Relaxed surfaces of AcBeGe (P63/mmc)

Miller indices refer to the conventional cell with roughly a = 4.1 Å, c = 9.3 Å. A slab's termination, or an adsorbate's site, needn't be the most stable one. Unless it was free, the lattice is the bulk crystal's, which may come from another functional.

A (10-12) slab (6 Ac, 6 Be and 6 Ge atoms), relaxed in RPBE:
18
Lattice="4.1603 0 0 0 11.8216 0 0 0 22.4645" pbc="T T F"
Ge 2.08 4.939 8.061
Ac 0 7.423 8.289
Be 0 10.85 8.25
Ac 2.08 1.623 8.452
Ge 2.08 10.005 8.764
Be 0 4.212 8.942
Be 2.08 8.559 10.703
Ge 0 2.632 10.826
Ac 2.08 5.233 11.232
Ac 0 11.144 11.232
Ge 0 7.835 11.639
Be 2.08 1.908 11.761
Be 0 6.255 13.522
Ge 2.08 0.461 13.701
Ac 2.08 8.843 14.012
Ac 0 3.043 14.176
Be 0 11.438 14.214
Ge 2.08 5.527 14.403

A (10-12) slab with C added as an adsorbate (12 Ac, 12 Be, 1 C and 12 Ge atoms), relaxed in RPBE with the first 20 atoms held:
37
Lattice="8.3205 0 0 0 11.8216 0 0 0 22.4645" pbc="T T F"
Ge 2.08 4.939 6.811
Ge 6.24 4.939 6.811
Ac 0 7.423 7.039
Ac 4.16 7.423 7.039
Be 0 10.85 7
Be 4.16 10.85 7
Ac 2.08 1.623 7.202
Ac 6.24 1.623 7.202
Ge 2.08 10.005 7.514
Ge 6.24 10.005 7.514
Be 0 4.212 7.692
Be 4.16 4.212 7.692
Be 2.08 8.559 9.453
Be 6.24 8.559 9.453
Ge 0 2.632 9.576
Ge 4.16 2.632 9.576
Ac 2.08 5.233 9.982
Ac 6.24 5.233 9.982
Ac 0 11.144 9.982
Ac 4.16 11.144 9.982
Ge 0.018 7.772 10.299
Ge 4.175 7.832 10.357
Be 2.057 1.837 10.513
Be 6.217 1.955 10.493
Be 4.163 6.276 12.217
Be 8.315 6.307 12.231
Ge 6.013 0.682 12.428
Ge 1.929 0.373 12.537
C 0.47 10.477 12.639
Ac 6.519 9.045 12.701
Ac 8.263 3.178 12.935
Ac 2.259 8.801 12.856
Ac 4.098 3.169 12.99
Be 4.07 11.536 13.019
Ge 2.045 5.537 13.139
Be 7.991 11.815 13.121
Ge 6.206 5.639 13.165

A (10-12) slab (12 Ac, 12 Be and 12 Ge atoms), relaxed in RPBE with the first 20 atoms held:
36
Lattice="8.3205 0 0 0 11.8216 0 0 0 22.4645" pbc="T T F"
Ge 2.08 4.939 6.811
Ge 6.24 4.939 6.811
Ac 0 7.423 7.039
Ac 4.16 7.423 7.039
Be 0 10.85 7
Be 4.16 10.85 7
Ac 2.08 1.623 7.202
Ac 6.24 1.623 7.202
Ge 2.08 10.005 7.514
Ge 6.24 10.005 7.514
Be 0 4.212 7.692
Be 4.16 4.212 7.692
Be 2.08 8.559 9.453
Be 6.24 8.559 9.453
Ge 0 2.632 9.576
Ge 4.16 2.632 9.576
Ac 2.08 5.233 9.982
Ac 6.24 5.233 9.982
Ac 0 11.144 9.982
Ac 4.16 11.144 9.982
Ge 0 7.834 10.389
Ge 4.16 7.834 10.389
Be 2.08 1.911 10.513
Be 6.239 1.911 10.513
Be -0.001 6.255 12.274
Be 4.16 6.256 12.275
Ge 2.08 0.462 12.452
Ge 6.24 0.464 12.452
Ac 2.08 8.842 12.765
Ac 6.24 8.841 12.764
Ac 0 3.044 12.925
Ac 4.16 3.044 12.926
Be 4.16 11.443 12.953
Be 8.32 11.443 12.953
Ge 2.08 5.528 13.153
Ge 6.24 5.528 13.153
